Relaxed structures: P4132 Mo3Al2C(100) on P6/mmm BaAg5(0001)

3 cells of Mo3Al2C(100) on 5 of BaAg5(0001), with [011] along [1-100]; the film is strained by +4.2% and +0.3% in the plane and −2.1% along its normal. The learned potential PET-MAD placed the film on the substrate, for up to three pairs of terminations. DFT then relaxed up to 6 Å on each side of the interface, with the rest of the substrate held and the rest of the film rigid, and the same atoms of each slab alone.

The interface (75 Ag, 42 Al, 15 Ba, 21 C and 63 Mo atoms), relaxed in r2SCAN+rVV10:
216
Lattice="0 10.0891 0 -14.5624 -5.0446 0 0 0 38.4" pbc="T T F"
Ba -14.56 -5.037 7.264
Ba -11.648 0.008 7.264
Ba -5.823 0.008 7.264
Ba -8.735 5.052 7.264
Ba -2.91 5.052 7.264
Ag -14.557 -1.671 7.448
Ag -8.732 -1.671 7.448
Ag -11.644 3.373 7.448
Ag -5.819 3.373 7.448
Ag -2.907 8.418 7.448
Ag -11.656 -3.357 7.453
Ag -8.743 1.688 7.453
Ag -2.918 1.688 7.453
Ag -5.831 6.732 7.453
Ag -0.006 6.732 7.453
Ag -13.101 -2.517 9.726
Ag -10.19 -2.518 9.722
Ag -7.276 -2.517 9.726
Ag -14.552 0 9.728
Ag -8.727 0 9.728
Ag -2.902 0 9.728
Ag -13.102 2.526 9.722
Ag -10.189 2.528 9.726
Ag -7.277 2.526 9.722
Ag -4.364 2.528 9.726
Ag -1.452 2.526 9.722
Ag -11.64 5.045 9.728
Ag -5.814 5.045 9.728
Ag -4.365 7.571 9.722
Ag -1.451 7.572 9.726
Ag -11.65 -3.363 11.998
Ag -8.737 -1.681 11.998
Ba -11.65 0 11.998
Ba -5.825 0 11.998
Ba 0 0 11.998
Ag -8.737 1.682 11.998
Ag -2.913 1.682 11.998
Ag -11.65 3.363 11.998
Ag -5.825 3.363 11.998
Ag 0 3.363 11.998
Ba -8.737 5.045 11.998
Ba -2.913 5.045 11.998
Ag -5.825 6.726 11.998
Ag 0 6.726 11.998
Ag -2.913 8.408 11.998
Ag -8.813 -0.049 14.22
Ag -10.246 2.537 14.226
Ag -7.292 2.518 14.235
Ag -4.295 2.493 14.164
Ag -7.329 7.547 14.226
Ag -10.257 -2.526 14.297
Ag -2.834 0.007 14.312
Ag -13.132 2.539 14.32
Ag -1.448 2.531 14.28
Ag -11.677 5.085 14.302
Ag -5.77 5.062 14.271
Ag -0.039 5.075 14.304
Ag -4.293 7.584 14.278
Ag -1.438 7.589 14.334
Ag -13.122 -2.483 14.389
Ba -5.828 -0.016 16.349
Ag -8.859 1.586 16.384
Ag -5.599 3.225 16.355
Ag -5.837 6.871 16.436
Ag -8.814 -1.75 16.548
Ag -2.975 1.752 16.599
Ag -11.598 3.418 16.551
Ag -0.262 3.495 16.604
Ba -8.711 5 16.559
Ba -14.48 -4.973 16.666
Ag -11.514 -3.377 16.732
Ag -0.044 6.723 16.661
Ag -2.801 8.558 16.688
Ba -11.731 -0.047 16.789
Ba -2.975 5.201 16.995
Ag -5.994 4.957 18.344
Ag -7.239 2.489 18.427
Ag -13.369 -2.456 18.711
Ag -8.528 -0.03 18.674
Ag -10.016 2.592 18.718
Ag -12.913 2.434 18.756
Ag -7.268 7.471 18.788
Ag -4.352 7.706 18.779
Ag -1.674 2.337 18.964
Ag -4.557 2.465 19.015
Ag -1.105 8.009 19.032
Ag -11.566 5.046 19.116
Ag -0.508 5.156 19.137
Ag -10.334 -2.213 19.23
Ag -5.933 -0.023 19.565
Mo -2.975 -0.243 20.33
Al -0.064 0.509 20.274
Mo -7.78 4.71 20.443
Mo -12.546 -0.287 20.477
Al -4.879 5.592 20.452
Al -10.033 0.681 20.582
C -3.217 1.72 20.74
C -12.921 1.668 20.832
C -8.122 6.674 20.763
Al -0.273 3.261 21.049
Mo -7.581 1.947 21.081
Al -10.1 3.451 21.111
Mo -2.673 6.965 21.115
Mo -12.32 -3.094 21.158
Al -5.218 8.203 21.206
Mo -8.04 -1.426 21.335
Mo -12.855 3.653 21.416
Mo -3.08 3.685 21.393
Mo -4.934 1.113 21.928
Mo -0.08 6.147 21.939
Mo -9.814 6.166 21.917
Al -0.95 8.8 21.948
Al -5.794 3.736 21.999
Al -10.643 -1.29 22.105
C -6.939 0.417 22.328
C -11.807 5.452 22.404
C -2.084 5.471 22.359
Mo -2.102 1.314 22.558
Mo -6.975 6.371 22.593
Mo -11.823 1.344 22.664
Al -13.094 -1.256 22.907
Al -8.226 3.766 22.904
Al -3.357 8.854 22.856
Mo -13.885 -4.29 22.989
Mo -4.153 5.858 23.038
Mo -8.962 0.71 23.073
Mo -6.229 -1.061 23.616
Mo -1.366 3.947 23.586
Mo -11.093 3.959 23.642
Al -8.897 -2.036 23.803
Al -13.814 3.017 23.792
Al -4.066 3.021 23.778
Mo -6.599 1.785 24.143
C -0.838 1.818 24.139
Mo -11.462 -3.272 24.171
C -10.505 1.831 24.157
Mo -1.756 6.813 24.174
C -5.684 6.885 24.166
Al -13.752 0.575 24.526
Al -4.043 0.569 24.508
Al -8.903 5.609 24.513
Mo -10.981 -0.342 24.725
Mo -1.301 -0.34 24.679
Mo -6.138 4.699 24.684
Mo -13.897 -2.32 25.296
Mo -9.031 2.75 25.305
Mo -4.178 7.816 25.292
Al -3.338 4.849 25.448
Al -13.056 4.854 25.444
Al -8.186 -0.203 25.462
C -11.85 -1.993 25.849
Mo -11.85 2.232 25.834
Mo -2.142 2.232 25.834
C -6.996 3.052 25.849
Mo -6.996 7.276 25.834
C -2.142 8.096 25.849
Al -5.789 -0.173 26.23
Al -10.643 4.871 26.23
Al -0.935 4.871 26.23
Mo -9.795 -2.345 26.361
Mo -4.941 2.699 26.361
Mo -0.086 7.744 26.361
Mo -12.705 -0.33 26.933
Mo -2.997 -0.33 26.933
Mo -7.851 4.715 26.933
Al -9.964 0.568 27.126
Al -0.256 0.568 27.126
Al -5.11 5.613 27.126
Mo -12.256 -3.269 27.468
Mo -7.402 1.776 27.468
Mo -2.548 6.82 27.468
C -13.206 1.863 27.568
C -3.498 1.863 27.568
C -8.352 6.908 27.568
Al -9.933 3.017 27.877
Al -0.225 3.017 27.877
Al -5.079 8.062 27.877
Mo -7.72 -1.062 28.056
Mo -12.574 3.983 28.056
Mo -2.865 3.983 28.056
Mo -5.047 0.762 28.606
Mo -9.901 5.806 28.606
Mo -0.193 5.806 28.606
Al -10.557 -1.273 28.761
Al -5.703 3.772 28.761
Al -0.849 8.816 28.761
Mo -11.896 1.324 29.034
Mo -2.188 1.324 29.034
Mo -7.042 6.369 29.034
C -7.138 0.352 29.432
C -11.992 5.397 29.432
C -2.284 5.397 29.432
Al -13.014 -1.34 29.629
Al -8.16 3.705 29.629
Al -3.306 8.749 29.629
Mo -13.97 -4.005 29.705
Mo -9.116 1.039 29.705
Mo -4.262 6.084 29.705
Mo -5.965 -1.404 30.277
Mo -10.819 3.64 30.277
Mo -1.111 3.64 30.277
Mo -11.182 -3.185 30.46
Mo -6.328 1.86 30.46
Mo -1.474 6.904 30.46
Al -8.763 -1.713 30.669
Al -13.617 3.331 30.669
Al -3.909 3.331 30.669
C -10.789 1.727 30.906
C -1.081 1.727 30.906
C -5.935 6.771 30.906
Mo -11.077 -0.182 31.174
Mo -1.369 -0.182 31.174
Al -13.736 0.605 31.179
Al -4.028 0.605 31.179
Mo -6.223 4.863 31.174
Al -8.882 5.65 31.179

The strained slab of P4132 Mo3Al2C(100) alone (42 Al, 21 C and 63 Mo atoms), relaxed in r2SCAN+rVV10:
126
Lattice="0 10.0891 0 -14.5624 -5.0446 0 0 0 24" pbc="T T F"
Al -9.877 0.608 6.533
Al -0.168 0.609 6.534
Al -5.024 5.654 6.534
Mo -12.582 -0.187 6.639
Mo -2.874 -0.186 6.639
Mo -7.729 4.858 6.639
C -12.929 1.713 6.943
C -3.223 1.713 6.942
C -8.075 6.757 6.942
Al -5.192 -1.71 7.145
Al -10.046 3.332 7.144
Al -0.338 3.334 7.145
Mo -12.468 -3.106 7.333
Mo -7.616 1.937 7.333
Mo -2.762 6.982 7.333
Mo -7.985 -1.403 7.592
Mo -12.837 3.642 7.592
Mo -3.131 3.642 7.591
Mo -4.954 1.073 8.11
Mo -9.81 6.116 8.108
Mo -0.1 6.117 8.109
Al -10.641 -1.303 8.153
Al -5.788 3.741 8.152
Al -0.933 8.785 8.152
C -6.92 0.403 8.478
C -2.066 5.448 8.479
C -11.776 5.451 8.482
Mo -11.804 1.302 8.739
Mo -2.096 1.303 8.738
Mo -6.951 6.347 8.739
Al -13.104 -1.254 9.042
Al -8.25 3.79 9.042
Al -3.396 8.835 9.042
Mo -13.843 -4.204 9.164
Mo -8.988 0.841 9.164
Mo -4.134 5.886 9.164
Mo -6.257 -1.066 9.771
Mo -11.111 3.979 9.771
Mo -1.402 3.979 9.771
Al -8.935 -2.017 9.955
Al -13.79 3.027 9.955
Al -4.081 3.028 9.955
Mo -11.461 -3.252 10.343
Mo -6.608 1.791 10.343
C -10.535 1.863 10.302
C -0.828 1.862 10.302
Mo -1.754 6.835 10.343
C -5.681 6.907 10.302
Al -13.749 0.576 10.679
Al -4.041 0.576 10.679
Al -8.895 5.62 10.679
Mo -10.986 -0.316 10.865
Mo -1.278 -0.316 10.865
Mo -6.133 4.728 10.865
Mo -13.896 -2.32 11.47
Mo -9.042 2.725 11.47
Mo -4.188 7.77 11.47
Al -8.197 -0.177 11.614
Al -13.052 4.868 11.613
Al -3.343 4.868 11.613
C -11.851 -1.975 12.011
Mo -11.851 2.25 11.997
Mo -2.142 2.25 11.997
C -6.997 3.07 12.011
Mo -6.996 7.295 11.997
C -2.142 8.114 12.011
Al -5.789 -0.155 12.393
Al -10.643 4.89 12.393
Al -0.935 4.889 12.393
Mo -9.795 -2.327 12.523
Mo -4.941 2.717 12.523
Mo -0.087 7.762 12.523
Mo -12.705 -0.311 13.095
Mo -2.997 -0.311 13.095
Mo -7.851 4.733 13.095
Al -9.965 0.586 13.288
Al -0.256 0.586 13.288
Al -5.111 5.631 13.288
Mo -12.257 -3.251 13.63
Mo -7.403 1.794 13.63
Mo -2.549 6.838 13.63
C -13.206 1.881 13.73
C -3.498 1.881 13.73
C -8.352 6.926 13.73
Al -9.933 3.035 14.039
Al -0.225 3.035 14.039
Al -5.079 8.08 14.039
Mo -7.72 -1.043 14.218
Mo -12.574 4.001 14.218
Mo -2.866 4.001 14.218
Mo -5.047 0.78 14.768
Mo -9.902 5.824 14.768
Mo -0.193 5.824 14.768
Al -10.557 -1.255 14.923
Al -5.703 3.79 14.923
Al -0.849 8.834 14.923
Mo -11.896 1.342 15.196
Mo -2.188 1.342 15.196
Mo -7.042 6.387 15.196
C -7.138 0.371 15.594
C -11.993 5.415 15.594
C -2.284 5.415 15.594
Al -13.014 -1.322 15.791
Al -8.16 3.723 15.791
Al -3.306 8.767 15.791
Mo -13.971 -3.987 15.867
Mo -9.116 1.058 15.867
Mo -4.262 6.102 15.867
Mo -5.965 -1.386 16.439
Mo -10.82 3.659 16.439
Mo -1.111 3.659 16.439
Mo -11.183 -3.167 16.622
Mo -6.329 1.878 16.622
Mo -1.474 6.922 16.622
Al -8.763 -1.695 16.831
Al -13.617 3.349 16.831
Al -3.909 3.35 16.831
C -10.789 1.745 17.068
C -1.081 1.745 17.068
C -5.935 6.79 17.068
Mo -11.077 -0.164 17.337
Mo -1.369 -0.164 17.337
Al -13.737 0.623 17.341
Al -4.029 0.623 17.341
Mo -6.223 4.881 17.337
Al -8.883 5.668 17.341

The interface (75 Ag, 42 Al, 15 Ba, 21 C and 63 Mo atoms), relaxed in r2SCAN+rVV10:
216
Lattice="0 10.0891 0 -14.5624 -5.0446 0 0 0 38.4" pbc="T T F"
Ba -14.56 -5.037 7.227
Ba -11.648 0.008 7.227
Ba -5.823 0.008 7.227
Ba -8.735 5.052 7.227
Ba -2.91 5.052 7.227
Ag -11.656 -3.357 7.416
Ag -14.557 -1.671 7.411
Ag -8.732 -1.671 7.411
Ag -8.743 1.688 7.416
Ag -2.918 1.688 7.416
Ag -11.644 3.373 7.411
Ag -5.819 3.373 7.411
Ag -5.831 6.732 7.416
Ag -0.006 6.732 7.416
Ag -2.907 8.418 7.411
Ag -13.101 -2.517 9.689
Ag -10.19 -2.518 9.685
Ag -7.276 -2.517 9.689
Ag -14.552 0 9.691
Ag -8.727 0 9.691
Ag -2.902 0 9.691
Ag -13.102 2.526 9.685
Ag -10.189 2.528 9.689
Ag -7.277 2.526 9.685
Ag -4.364 2.528 9.689
Ag -1.452 2.526 9.685
Ag -11.64 5.045 9.691
Ag -5.814 5.045 9.691
Ag -4.365 7.571 9.685
Ag -1.451 7.572 9.689
Ag -11.65 -3.363 11.961
Ag -8.737 -1.681 11.961
Ba -11.65 0 11.961
Ba -5.825 0 11.961
Ba 0 0 11.961
Ag -8.737 1.682 11.961
Ag -2.913 1.682 11.961
Ag -11.65 3.363 11.961
Ag -5.825 3.363 11.961
Ag 0 3.363 11.961
Ba -8.737 5.045 11.961
Ba -2.913 5.045 11.961
Ag -5.825 6.726 11.961
Ag 0 6.726 11.961
Ag -2.913 8.408 11.961
Ag -12.996 2.507 14.125
Ag -1.552 2.569 14.137
Ag -13.009 -2.52 14.23
Ag -14.52 -0.077 14.239
Ag -3.025 0.077 14.151
Ag -1.46 7.447 14.209
Ag -7.282 7.545 14.226
Ag -4.403 7.565 14.202
Ag -10.168 -2.572 14.344
Ag -8.764 -0.054 14.283
Ag -10.212 2.492 14.256
Ag -7.293 2.495 14.315
Ag -4.447 2.59 14.296
Ag -5.827 5.045 14.327
Ag -11.557 5.056 14.371
Ba -14.536 5.004 15.922
Ag -14.179 1.653 16.315
Ag -2.934 8.545 16.289
Ag -0.146 3.064 16.381
Ba -8.687 4.914 16.414
Ag -9.021 1.569 16.537
Ag -2.939 1.834 16.501
Ag -8.55 -1.814 16.603
Ag -5.799 6.939 16.572
Ba -5.838 0.118 16.721
Ag -11.735 3.191 16.727
Ag -5.735 3.387 16.782
Ba -3.002 5.082 16.773
Ba -11.58 -0.4 16.935
Ag -11.477 6.071 17.329
Ag -0.162 4.917 18.224
Ag -1.131 7.671 18.245
Ag -2.239 0.143 18.457
Ag -7.711 2.6 18.674
Ag -3.849 7.662 18.656
Ag -13.267 -2.547 18.762
Ag -8.689 -0.101 18.761
Ag -13.508 4.614 18.819
Ag -6.342 5.43 18.762
Ag -9.15 -2.98 19.128
Ag -4.271 2.05 19.135
Ag -10.592 2.883 19.275
Ag -6.448 -2 19.373
Ag -13.264 1.935 19.384
Ag -1.505 2.848 19.457
C -0.951 0.723 20.216
Al -8.687 4.687 20.255
Mo -11.351 5.634 20.282
Al -3.976 -0.416 20.409
Mo -1.592 5.795 20.425
Al -13.568 -0.443 20.479
Mo -6.477 0.652 20.489
Mo -11.18 -1.549 20.691
Mo -6.222 3.519 20.76
Mo -1.156 8.834 20.761
C -10.014 0.035 20.925
C -5.113 5.17 20.917
Al -3.42 3.875 20.981
Mo -13.856 -3.776 21.243
Al -8.288 -1.33 21.161
Mo -8.792 1.582 21.22
Mo -3.945 6.721 21.224
Al -12.987 3.657 21.336
C -11.81 -3.172 21.807
Mo -11.668 1.085 21.82
Mo -2.039 1.167 21.931
Mo -6.832 6.121 21.865
C -1.964 7.214 21.899
C -6.849 2.033 21.999
Al -10.492 3.724 22.012
Al -5.771 -1.311 22.101
Al -0.937 3.789 22.109
Mo -14.517 1.544 22.232
Mo -4.761 1.587 22.229
Mo -9.694 6.552 22.162
Mo -12.65 -1.521 22.866
Mo -7.862 3.696 22.904
Mo -2.942 8.801 22.922
Al -9.856 -0.553 23.05
Al -4.949 4.535 23.042
Al -0.127 9.551 23.104
C -12.928 0.625 23.409
C -8.132 5.784 23.444
Mo -7.306 0.714 23.528
Mo -12.178 5.684 23.482
Mo -2.433 5.845 23.507
C -3.321 0.767 23.56
Al -9.882 1.941 23.765
Al -0.175 1.956 23.768
Al -5.011 7.014 23.772
Mo -7.815 -2.216 23.931
Mo -2.941 2.897 23.939
Mo -12.679 2.745 23.986
Mo -14.515 -0.194 24.558
Mo -4.877 -0.24 24.592
Mo -9.705 4.887 24.585
Al -10.557 -2.423 24.69
Al -5.706 2.67 24.694
Al -0.844 7.693 24.726
C -6.91 -0.647 25.118
Mo -11.692 0.192 25.08
Mo -2.018 0.266 25.111
C -11.741 4.378 25.085
C -2.018 4.458 25.105
Mo -6.857 5.293 25.08
Al -12.968 -2.418 25.499
Al -8.114 2.627 25.499
Al -3.26 7.671 25.499
Mo -8.951 -0.239 25.644
Mo -13.805 4.806 25.644
Mo -4.097 4.806 25.644
Mo -10.88 2.789 26.207
Mo -1.171 2.789 26.207
Mo -6.025 7.834 26.207
Al -13.617 1.912 26.382
Al -3.909 1.912 26.382
Al -8.763 6.957 26.382
C -10.438 0.639 26.837
C -0.729 0.639 26.837
Mo -6.495 0.674 26.767
Mo -11.349 5.718 26.767
C -5.583 5.683 26.837
Mo -1.64 5.718 26.767
Al -13.638 -0.562 27.125
Al -3.93 -0.562 27.125
Al -8.784 4.482 27.125
Mo -10.984 -1.482 27.313
Mo -6.13 3.563 27.313
Mo -1.276 8.607 27.313
Mo -13.73 -3.31 27.871
Mo -8.876 1.734 27.871
Mo -4.022 6.779 27.871
Al -8.225 -1.284 28.078
Al -13.079 3.761 28.078
Al -3.371 3.761 28.078
Mo -11.743 1.131 28.399
Mo -2.035 1.131 28.399
Mo -6.889 6.176 28.399
C -11.63 -2.983 28.584
C -6.776 2.062 28.584
C -1.922 7.106 28.584
Al -5.76 -1.322 28.808
Al -10.614 3.722 28.808
Al -0.906 3.722 28.808
Mo -14.484 1.345 28.901
Mo -4.776 1.345 28.901
Mo -9.63 6.389 28.901
Mo -12.673 -1.243 29.583
Mo -7.819 3.801 29.583
Mo -2.965 8.846 29.583
Mo -7.398 0.614 29.857
Mo -12.252 5.658 29.857
Mo -2.543 5.658 29.857
Al -9.932 -0.483 29.954
Al -5.078 4.562 29.954
Al -0.224 9.606 29.954
C -12.837 0.718 30.276
C -3.129 0.718 30.276
C -7.983 5.763 30.276
Mo -7.812 -2.342 30.512
Mo -12.666 2.702 30.512
Mo -2.958 2.702 30.512
Al -9.741 2.132 30.621
Al -0.033 2.132 30.621
Al -4.887 7.176 30.621
Mo -5.014 0.01 30.999
Mo -9.869 5.054 30.999
Mo -0.16 5.054 30.999
Al -10.839 -2.57 31.22
Al -5.985 2.474 31.22
Al -1.131 7.519 31.22

The strained slab of P4132 Mo3Al2C(100) alone (42 Al, 21 C and 63 Mo atoms), relaxed in r2SCAN+rVV10:
126
Lattice="0 10.0891 0 -14.5624 -5.0446 0 0 0 24" pbc="T T F"
Mo -6.473 0.574 6.596
Mo -11.327 5.619 6.596
Mo -1.619 5.619 6.596
Al -13.63 -0.383 6.657
Al -3.922 -0.383 6.657
Al -8.776 4.661 6.657
Mo -11.214 -1.484 6.906
Mo -6.36 3.56 6.906
Mo -1.506 8.605 6.906
C -10.073 0.132 7.035
C -0.365 0.132 7.035
C -5.219 5.177 7.035
Al -8.355 -1.245 7.144
Al -13.21 3.799 7.144
Al -3.501 3.799 7.144
Mo -13.709 -3.413 7.419
Mo -8.855 1.632 7.419
Mo -4.001 6.676 7.419
C -11.739 -3.111 8.036
C -6.885 1.933 8.036
C -2.031 6.978 8.036
Mo -11.7 1.087 8.061
Mo -1.992 1.087 8.061
Mo -6.846 6.132 8.061
Al -5.839 -1.342 8.21
Al -10.693 3.703 8.21
Al -0.985 3.703 8.21
Mo -14.552 1.674 8.41
Mo -4.843 1.674 8.41
Mo -9.697 6.718 8.41
Mo -12.593 -1.425 9.104
Mo -7.739 3.62 9.104
Mo -2.885 8.664 9.104
Al -9.817 -0.516 9.204
Al -4.963 4.529 9.204
Al -0.109 9.573 9.204
C -13.041 0.711 9.6
C -3.333 0.711 9.6
C -8.187 5.756 9.6
Mo -7.305 0.724 9.694
Mo -12.159 5.768 9.695
Mo -2.451 5.768 9.695
Al -9.874 1.975 9.927
Al -0.165 1.975 9.927
Al -5.019 7.019 9.927
Mo -7.8 -2.204 10.097
Mo -12.654 2.84 10.097
Mo -2.945 2.84 10.097
Mo -4.855 -0.245 10.722
Mo -9.709 4.8 10.722
Mo -0.001 4.8 10.722
Al -10.549 -2.363 10.88
Al -5.695 2.682 10.88
Al -0.841 7.726 10.88
Mo -11.71 0.276 11.235
Mo -2.001 0.276 11.235
Mo -6.856 5.32 11.235
C -6.891 -0.623 11.282
C -11.745 4.421 11.282
C -2.037 4.421 11.282
Al -12.964 -2.407 11.663
Al -8.11 2.638 11.663
Al -3.256 7.682 11.663
Mo -8.947 -0.228 11.808
Mo -13.801 4.817 11.808
Mo -4.093 4.817 11.808
Mo -10.875 2.8 12.371
Mo -1.167 2.8 12.371
Mo -6.021 7.845 12.371
Al -13.613 1.923 12.546
Al -3.905 1.923 12.546
Al -8.759 6.968 12.546
Mo -6.49 0.685 12.931
Mo -11.345 5.729 12.931
Mo -1.636 5.729 12.931
C -10.433 0.65 13.001
C -0.725 0.65 13.001
C -5.579 5.694 13.001
Al -13.634 -0.551 13.289
Al -3.926 -0.551 13.289
Al -8.78 4.494 13.289
Mo -10.98 -1.471 13.477
Mo -6.126 3.574 13.477
Mo -1.272 8.618 13.477
Mo -13.726 -3.299 14.035
Mo -8.872 1.745 14.035
Mo -4.018 6.79 14.035
Al -8.221 -1.273 14.242
Al -13.075 3.772 14.242
Al -3.367 3.772 14.242
Mo -11.739 1.142 14.563
Mo -2.031 1.142 14.563
Mo -6.885 6.187 14.563
C -11.626 -2.972 14.747
C -6.772 2.073 14.747
C -1.918 7.118 14.747
Al -5.756 -1.311 14.972
Al -10.61 3.733 14.972
Al -0.902 3.733 14.972
Mo -14.48 1.356 15.065
Mo -4.771 1.355 15.065
Mo -9.626 6.4 15.065
Mo -12.669 -1.232 15.746
Mo -7.814 3.812 15.746
Mo -2.96 8.857 15.746
Mo -7.393 0.625 16.021
Mo -12.247 5.669 16.021
Mo -2.539 5.669 16.021
Al -9.928 -0.472 16.118
Al -5.074 4.573 16.118
Al -0.219 9.617 16.118
C -12.833 0.729 16.44
C -3.124 0.729 16.44
C -7.979 5.774 16.44
Mo -7.808 -2.331 16.676
Mo -12.662 2.713 16.676
Mo -2.954 2.713 16.676
Al -9.737 2.143 16.785
Al -0.029 2.143 16.785
Al -4.883 7.187 16.785
Mo -5.01 0.021 17.163
Mo -9.864 5.065 17.163
Mo -0.156 5.065 17.163
Al -10.835 -2.559 17.384
Al -5.981 2.485 17.384
Al -1.127 7.53 17.384

The interface (75 Ag, 42 Al, 15 Ba, 21 C and 63 Mo atoms), relaxed in r2SCAN+rVV10:
216
Lattice="0 10.0891 0 -14.5624 -5.0446 0 0 0 38.4" pbc="T T F"
Ba -14.56 -5.037 7.318
Ba -11.648 0.008 7.318
Ba -5.823 0.008 7.318
Ba -8.735 5.052 7.318
Ba -2.91 5.052 7.318
Ag -11.656 -3.357 7.508
Ag -14.557 -1.671 7.502
Ag -8.732 -1.671 7.502
Ag -8.743 1.688 7.508
Ag -2.918 1.688 7.508
Ag -11.644 3.373 7.502
Ag -5.819 3.373 7.502
Ag -5.831 6.732 7.508
Ag -0.006 6.732 7.508
Ag -2.907 8.418 7.502
Ag -13.101 -2.517 9.78
Ag -10.19 -2.518 9.776
Ag -7.276 -2.517 9.78
Ag -14.552 0 9.782
Ag -8.727 0 9.782
Ag -2.902 0 9.782
Ag -13.102 2.526 9.776
Ag -10.189 2.528 9.78
Ag -7.277 2.526 9.776
Ag -4.364 2.528 9.78
Ag -1.452 2.526 9.776
Ag -11.64 5.045 9.782
Ag -5.814 5.045 9.782
Ag -4.365 7.571 9.776
Ag -1.451 7.572 9.78
Ag -11.65 -3.363 12.052
Ag -8.737 -1.681 12.052
Ba -11.65 0 12.052
Ba -5.825 0 12.052
Ba 0 0 12.052
Ag -8.737 1.682 12.052
Ag -2.913 1.682 12.052
Ag -11.65 3.363 12.052
Ag -5.825 3.363 12.052
Ag 0 3.363 12.052
Ba -8.737 5.045 12.052
Ba -2.913 5.045 12.052
Ag -5.825 6.726 12.052
Ag 0 6.726 12.052
Ag -2.913 8.408 12.052
Ag -8.831 0.04 14.247
Ag -13.129 -2.506 14.345
Ag -10.255 -2.492 14.329
Ag -13.096 2.481 14.319
Ag -7.286 2.583 14.256
Ag -4.292 7.529 14.252
Ag -1.5 7.496 14.315
Ag -2.897 0.003 14.389
Ag -4.312 2.528 14.42
Ag -10.189 2.578 14.352
Ag -5.775 5.015 14.389
Ag -0.112 4.998 14.389
Ag -11.599 5.078 14.391
Ag -7.35 7.461 14.383
Ag -1.481 2.494 14.463
Ba -5.896 -0.115 16.018
Ba -14.514 4.863 16.14
Ba -11.888 0.127 16.468
Ag -8.583 1.734 16.543
Ag -5.445 6.752 16.536
Ag -9.069 -1.407 16.565
Ag -5.97 3.198 16.648
Ag -11.502 3.391 16.707
Ba -8.847 5.085 16.716
Ag -0.324 6.664 16.676
Ag -11.64 -3.105 16.769
Ag -14.486 -1.786 16.774
Ag -2.921 8.31 16.759
Ag -3.037 1.246 17.08
Ba -2.848 4.696 17.106
Ag -7.419 7.46 18.255
Ag -0.608 1.369 18.637
Ag -5.854 5.128 18.646
Ag -10.157 1.545 18.678
Ag -13.207 2.544 18.69
Ag -12.405 5.215 18.735
Ag -7.744 0.067 18.758
Ag -4.781 -0.193 19.028
Ag -4.644 2.646 19.084
Ag -0.004 5.145 19.055
Ag -10.09 -1.899 19.184
Ag -3.881 7.253 19.172
Ag -1.241 8.235 19.187
Ag -7.646 2.898 19.261
Ag -12.907 -2.158 19.417
Al -12.155 0.452 20.14
Al -2.558 0.464 20.114
Al -7.796 5.532 20.215
Mo -1.627 3.093 20.53
Mo -11.236 3.192 20.537
Mo -6.431 -1.987 20.611
Al -11.043 6.015 20.787
Al -1.761 5.967 20.815
Al -6.411 0.947 20.913
Mo -14.198 -4.852 20.987
Mo -4.404 5.105 21.038
Mo -9.355 0.249 21.085
C -14.537 -2.842 21.456
C -9.711 2.258 21.548
C -4.817 7.146 21.495
Mo -13.617 2.396 21.659
Mo -3.931 2.368 21.73
Al -6.562 3.524 21.739
Mo -8.796 -2.647 21.776
Al -11.412 -1.539 21.767
Al -1.724 8.554 21.79
Mo -14.217 -0.727 21.931
Mo -4.493 -0.786 21.972
Mo -9.323 4.336 22.029
Mo -11.266 1.233 22.648
Mo -6.395 6.218 22.642
Al -7.264 -0.692 22.747
Mo -1.527 1.271 22.655
Al -2.39 4.33 22.743
Al -12.111 4.419 22.672
C -13.338 0.957 23.117
Mo -13.364 -3.184 23.181
C -3.58 0.909 23.151
Mo -8.48 1.849 23.19
C -8.468 5.974 23.224
Mo -3.662 6.903 23.224
Al -14.498 4.209 23.523
Mo -10.547 -3.629 23.606
Al -9.662 -0.831 23.568
Al -4.792 4.187 23.558
Mo -0.817 6.397 23.589
Mo -5.636 1.29 23.652
Mo -2.691 -0.659 24.289
Mo -12.431 -0.637 24.273
Mo -7.521 4.359 24.315
Al -10.358 3.507 24.427
Al -0.618 3.498 24.435
Al -5.485 -1.551 24.451
C -12.062 -2.75 24.816
C -7.173 2.249 24.816
Mo -12.896 2.27 24.809
Mo -3.161 2.253 24.827
Mo -8.014 7.279 24.847
C -2.324 7.317 24.816
Al -0.579 1.032 25.205
Al -10.298 1.051 25.207
Al -5.431 6.077 25.206
Mo -7.541 0.142 25.364
Mo -12.373 5.203 25.353
Mo -2.663 5.189 25.36
Mo -10.492 -1.86 25.963
Mo -5.638 3.185 25.963
Mo -0.784 8.229 25.963
Al -14.512 0.318 26.108
Al -4.804 0.318 26.108
Al -9.658 5.363 26.108
Mo -13.272 -2.324 26.501
C -8.432 -1.461 26.479
Mo -8.417 2.721 26.501
C -13.286 3.583 26.479
C -3.578 3.583 26.479
Mo -3.563 7.765 26.501
Al -12.089 0.309 26.885
Al -2.381 0.309 26.885
Al -7.235 5.353 26.885
Mo -6.393 -1.908 27.002
Mo -11.248 3.137 27.002
Mo -1.539 3.137 27.002
Mo -14.2 -4.912 27.617
Mo -9.346 0.132 27.617
Mo -4.492 5.177 27.617
Al -6.598 0.992 27.778
Al -11.453 6.036 27.778
Al -1.744 6.036 27.778
Mo -8.877 -2.802 28.06
Mo -13.731 2.243 28.06
Mo -4.023 2.243 28.06
C -14.549 -2.79 28.153
C -9.695 2.254 28.153
C -4.84 7.299 28.153
Al -11.362 -1.561 28.572
Mo -14.161 -0.674 28.617
Mo -4.453 -0.674 28.617
Al -6.508 3.484 28.572
Mo -9.307 4.371 28.617
Al -1.654 8.528 28.572
Mo -11.223 1.423 29.397
Mo -1.514 1.423 29.397
Mo -6.369 6.467 29.397
Al -7.325 -0.746 29.533
Al -12.179 4.299 29.533
Al -2.471 4.299 29.533
Mo -13.256 -3.161 29.704
C -13.307 0.996 29.679
C -3.599 0.996 29.679
Mo -8.402 1.884 29.704
C -8.453 6.04 29.679
Mo -3.547 6.928 29.704
Mo -5.582 1.283 30.289
Mo -10.436 6.328 30.289
Mo -0.728 6.328 30.289
Al -9.827 -0.777 30.523
Al -4.973 4.267 30.523
Al -0.119 9.312 30.523
C -11.569 -2.174 30.715
C -6.715 2.871 30.715
C -1.861 7.915 30.715
Mo -12.729 -0.565 30.872
Mo -3.021 -0.565 30.872
Mo -7.875 4.479 30.872
Mo -7.936 -2.686 31.109
Al -5.425 -1.596 31.149
Mo -12.79 2.358 31.109
Mo -3.082 2.358 31.109
Al -10.279 3.449 31.149
Al -0.571 3.449 31.149
